Relaxed point defects in Fe4AlSi3 (P4/mmm)

Each is one defect in a periodic cell, named by the atoms that it adds and removes. Nearby atoms may have rearranged, and its site needn't be the most stable one. Unless it was free, the lattice is the bulk crystal's, which may come from another functional.

One interstitial Si atom (Al8Fe32Si25), relaxed in r2SCAN with the lattice free:
65
Lattice="7.7214 0 5.5782 7.7214 0 -5.5783 0 7.9836 -5.5783" pbc="T T T"
Fe 5.818 7.98 -9.71
Fe 9.663 7.768 -9.523
Si 7.705 7.951 -8.334
Fe 7.712 5.99 -7.018
Fe 5.786 7.98 -7.031
Si 5.84 1.966 -5.581
Si 9.663 2.96 -5.581
Al 7.636 4.1 -5.581
Si 5.802 5.957 -5.581
Si 9.663 6.083 -5.581
Al 3.969 7.812 -5.581
Al 7.714 7.976 -5.581
Al 11.612 7.976 -5.581
Fe 7.883 1.964 -4.201
Fe 11.442 1.964 -4.201
Fe 3.9 1.966 -4.131
Fe 5.817 3.934 -4.132
Fe 13.508 3.934 -4.132
Fe 3.891 5.924 -4.144
Fe 15.434 5.924 -4.144
Fe 7.712 5.99 -4.144
Fe 11.614 5.99 -4.144
Fe 5.786 7.98 -4.132
Fe 9.663 4.147 -3.953
Si 5.802 1.966 -2.792
Si 3.899 3.964 -2.826
Si 7.705 3.964 -2.758
Si 11.62 3.964 -2.758
Si 1.941 5.954 -2.792
Si 5.802 5.957 -2.792
Si 9.663 5.954 -2.792
Si 13.523 5.957 -2.792
Si 3.899 7.951 -2.756
Si 7.705 7.951 -2.828
Si 11.621 7.951 -2.828
Si 9.663 1.966 -2.699
Fe 1.941 4.147 -1.631
Fe 9.663 7.768 -1.639
Fe 7.704 1.966 -1.453
Fe 11.621 1.966 -1.453
Fe 5.787 3.934 -1.452
Fe 13.539 3.934 -1.452
Fe 5.818 7.98 -1.452
Fe 9.663 0.001 -1.401
Fe 0.162 1.964 -1.383
Fe 3.721 1.964 -1.383
Fe 9.663 3.93 -1.403
Fe 7.712 5.924 -1.44
Fe 11.613 5.924 -1.44
Fe 3.892 5.99 -1.44
Si 1.941 0.96 -0.003
Si 5.764 1.966 -0.003
Si 9.663 1.965 -0.003
Al 7.715 3.94 -0.003
Al 11.61 3.94 -0.003
Al 3.968 4.1 -0.003
Si 9.663 5.833 -0.003
Si 5.802 5.957 -0.003
Al 7.635 7.812 -0.003
Fe 9.663 0.001 1.395
Fe 7.704 1.966 1.447
Fe 9.663 3.93 1.397
Si 9.663 1.966 2.693
Si 5.802 1.966 2.786
Si 7.705 3.964 2.752
